Relaxed structures: AlAs0.5625P0.4375/GaAs0.8125P0.1875 on GaAs(001)

Each layer is strained to the substrate's lattice, and an alloy is one quasirandom cell.

A superlattice of the two layers (Al24As35Ga24P13), relaxed in r2SCAN:
96
Lattice="7.9917 0 0 0 7.9917 0 0 0 33.2128" pbc="T T T"
Al 3.994 4.039 0.628
Al 0.002 4.012 0.668
Al 4.034 7.949 0.666
Al 7.952 7.976 0.705
As 5.981 4.012 2.046
P 5.98 7.974 2.045
As 2.012 4.014 2.066
As 2.011 7.975 2.063
Al 5.983 1.955 3.386
Al 5.956 6.035 3.434
Al 2.007 1.996 3.452
Al 2.04 5.997 3.501
As 4.02 1.992 4.839
As 7.966 1.992 4.824
P 4.023 6.001 4.826
As 7.969 6 4.838
Al 7.944 0 6.247
Al 4.049 4.047 6.192
Al 7.938 3.996 6.237
Al 4.042 7.943 6.201
As 2.012 4.01 7.578
P 5.978 4.01 7.584
As 2.012 7.977 7.578
P 5.978 7.978 7.585
Al 5.946 1.998 8.883
Al 5.99 5.994 8.925
Al 2.048 1.992 8.963
Al 2 6 9.005
P 4.022 1.99 10.284
As 7.968 1.99 10.283
P 4.02 6.001 10.282
P 7.967 6.002 10.278
Al 4.011 3.997 11.582
Al 7.978 4.046 11.625
Al 4.047 7.989 11.615
Al 7.939 7.941 11.658
As 2.013 4.012 12.997
As 5.979 4.01 13.024
As 2.011 7.976 12.992
P 5.978 7.975 13.014
Al 1.993 1.995 14.38
Al 5.997 1.952 14.356
Al 2.054 5.997 14.428
Al 5.938 6.037 14.405
As 4.001 1.989 15.765
As 7.985 1.988 15.785
P 4.002 6.003 15.784
As 7.987 6.002 15.759
Ga 4.005 4.033 17.134
Ga 7.984 4.01 17.178
Ga 0.002 7.975 17.194
Ga 3.994 7.955 17.15
As 2.012 4.012 18.56
As 5.981 4.012 18.575
As 2.011 7.975 18.58
As 5.981 7.975 18.579
Ga 2.005 2.001 19.953
Ga 5.987 1.998 19.956
Ga 2.042 5.99 20.005
Ga 5.95 5.993 20.008
As 0.001 1.999 21.364
As 3.995 1.999 21.36
As 0.001 5.992 21.377
P 3.995 5.992 21.362
Ga 3.996 4.042 22.719
Ga 3.995 7.946 22.717
Ga 0.001 0 22.781
Ga 0 3.996 22.783
As 2.022 4.003 24.159
As 5.97 4.003 24.159
As 2.022 7.985 24.158
As 5.97 7.985 24.158
Ga 2.055 1.998 25.56
Ga 5.937 1.999 25.561
Ga 2.048 5.994 25.573
Ga 5.944 5.993 25.574
As 0.001 1.999 26.923
P 3.995 1.999 26.928
As 0.001 5.993 26.925
P 3.995 5.993 26.933
Ga 3.996 0.002 28.246
Ga 0.003 4.002 28.331
Ga 3.993 3.994 28.252
Ga 0 7.985 28.324
As 2.021 4.002 29.71
As 5.971 4.002 29.694
As 2.021 7.985 29.691
As 5.971 7.986 29.692
Ga 2.005 1.988 31.096
Ga 5.987 1.998 31.087
Ga 2.056 6.004 31.126
Ga 5.937 5.995 31.114
As 4 1.989 32.507
As 7.987 1.989 32.504
P 4.002 6.003 32.501
As 7.987 6.004 32.478
